Relaxed structures: Fm-3m BaS(100) on F-43m InAs(110)

4 cells of BaS(100) on 3 of InAs(110), with [011] along [1-10]; the film is strained by +1.1% and −4.7% in the plane and +0.9% along its normal. The learned potential PET-MAD placed the film on the substrate, for up to three pairs of terminations. DFT then relaxed up to 6 Å on each side of the interface, with the rest of the substrate held and the rest of the film rigid, and the same atoms of each slab alone.

The interface (33 As, 24 Ba, 33 In and 24 S atoms), relaxed in r2SCAN+rVV10:
114
Lattice="4.3047 0 0 0 18.2631 0 0 0 56" pbc="T T F"
As 2.158 1.722 7.596
As 2.158 7.81 7.596
As 2.158 13.897 7.596
In 0.003 0.433 8.329
In 0.003 6.521 8.329
In 0.003 12.609 8.329
In 2.162 3.034 9.908
In 2.162 9.122 9.908
In 2.162 15.209 9.908
As 0.009 4.554 10.03
As 0.009 10.642 10.03
As 0.009 16.73 10.03
As 2.156 1.553 12.123
As 2.156 7.641 12.123
As 2.156 13.728 12.123
In 0.003 0.021 12.182
In 0.003 6.109 12.182
In 0.003 12.196 12.182
In 2.152 3.044 14.3
As 0 4.566 14.3
In 2.152 9.132 14.3
As 0 10.653 14.3
In 2.152 15.219 14.3
As 0 16.741 14.3
In 0 0 16.452
As 2.152 1.522 16.452
In 0 6.088 16.452
As 2.152 7.61 16.452
In 0 12.175 16.452
As 2.152 13.697 16.452
In 2.152 3.044 18.604
As 0 4.566 18.604
In 2.152 9.132 18.604
As 0 10.653 18.604
In 2.152 15.219 18.604
As 0 16.741 18.604
In 0 0 20.757
As 2.152 1.522 20.757
In 0 6.088 20.757
As 2.152 7.61 20.757
In 0 12.175 20.757
As 2.152 13.697 20.757
In 2.152 3.044 22.909
As 0 4.566 22.909
In 2.152 9.132 22.909
As 0 10.653 22.909
In 2.152 15.219 22.909
As 0 16.741 22.909
As 2.148 1.452 24.989
As 2.148 7.592 25.011
In 4.301 12.196 25.027
In 4.3 6.083 25.074
As 2.149 13.739 25.097
In 4.301 18.205 25.133
In 2.144 3.073 27.027
As 4.297 10.563 27.126
As 4.297 4.56 27.204
In 2.145 9.02 27.206
In 2.145 15.269 27.276
As 4.298 16.799 27.424
In 4.295 12.548 28.768
As 2.145 1.821 29.267
In 4.297 0.416 29.416
In 4.296 6.125 29.362
As 2.144 7.658 29.392
As 2.143 13.805 29.525
S 4.295 5.079 31.898
S 4.295 0.271 32.126
Ba 2.143 16.173 32.218
Ba 2.141 2.77 32.255
Ba 2.143 11.831 32.423
Ba 2.142 7.441 32.489
S 4.295 9.625 32.6
S 4.295 14.065 32.627
Ba 4.295 0.383 35.493
S 2.143 2.717 35.466
S 2.143 16.445 35.529
Ba 4.295 4.994 35.599
S 2.143 7.214 35.64
Ba 4.295 14.123 35.637
Ba 4.295 9.593 35.654
S 2.143 11.839 35.651
S 4.295 0.422 38.806
Ba 2.143 2.705 38.806
S 4.295 4.988 38.806
Ba 2.143 7.271 38.806
S 4.295 9.554 38.806
Ba 2.143 11.837 38.806
S 4.295 14.12 38.806
Ba 2.143 16.403 38.806
Ba 4.295 0.422 42.027
S 2.143 2.705 42.027
Ba 4.295 4.988 42.027
S 2.143 7.271 42.027
Ba 4.295 9.554 42.027
S 2.143 11.837 42.027
Ba 4.295 14.12 42.027
S 2.143 16.403 42.027
S 4.299 0.428 45.263
Ba 2.147 2.709 45.254
S 4.299 4.994 45.263
Ba 2.147 7.275 45.254
S 4.299 9.56 45.263
Ba 2.147 11.841 45.254
S 4.299 14.126 45.263
Ba 2.147 16.407 45.254
Ba 4.302 0.423 48.417
S 2.149 2.708 48.402
Ba 4.302 4.989 48.417
S 2.149 7.274 48.402
Ba 4.302 9.555 48.417
S 2.149 11.839 48.402
Ba 4.302 14.12 48.417
S 2.149 16.405 48.402

The strained slab of Fm-3m BaS(100) alone (24 Ba and 24 S atoms), relaxed in r2SCAN+rVV10:
48
Lattice="4.3047 0 0 0 18.2631 0 0 0 30.24" pbc="T T F"
S 4.302 0.427 7.131
Ba 2.149 2.707 7.121
S 4.302 4.993 7.132
Ba 2.151 7.273 7.119
S 4.302 9.559 7.133
Ba 2.151 11.84 7.122
S 4.304 14.124 7.134
Ba 2.152 16.405 7.122
Ba 4.296 0.426 10.282
S 2.144 2.712 10.275
Ba 4.297 4.992 10.28
S 2.144 7.277 10.275
Ba 4.297 9.558 10.28
S 2.143 11.843 10.276
Ba 4.296 14.123 10.283
S 2.142 16.408 10.275
S 4.296 0.424 13.51
Ba 2.143 2.707 13.51
S 4.296 4.99 13.51
Ba 2.143 7.273 13.51
S 4.296 9.556 13.51
Ba 2.143 11.838 13.51
S 4.296 14.121 13.51
Ba 2.143 16.404 13.51
Ba 4.296 0.424 16.731
S 2.143 2.707 16.731
Ba 4.296 4.99 16.731
S 2.143 7.273 16.731
Ba 4.296 9.556 16.731
S 2.143 11.838 16.731
Ba 4.296 14.121 16.731
S 2.143 16.404 16.731
S 4.299 0.43 19.966
Ba 2.148 2.711 19.957
S 4.299 4.996 19.966
Ba 2.148 7.277 19.957
S 4.299 9.561 19.966
Ba 2.148 11.842 19.957
S 4.299 14.127 19.966
Ba 2.148 16.408 19.957
Ba 4.302 0.424 23.121
S 2.149 2.709 23.106
Ba 4.302 4.99 23.121
S 2.149 7.275 23.106
Ba 4.302 9.556 23.121
S 2.149 11.841 23.106
Ba 4.302 14.122 23.121
S 2.149 16.407 23.106
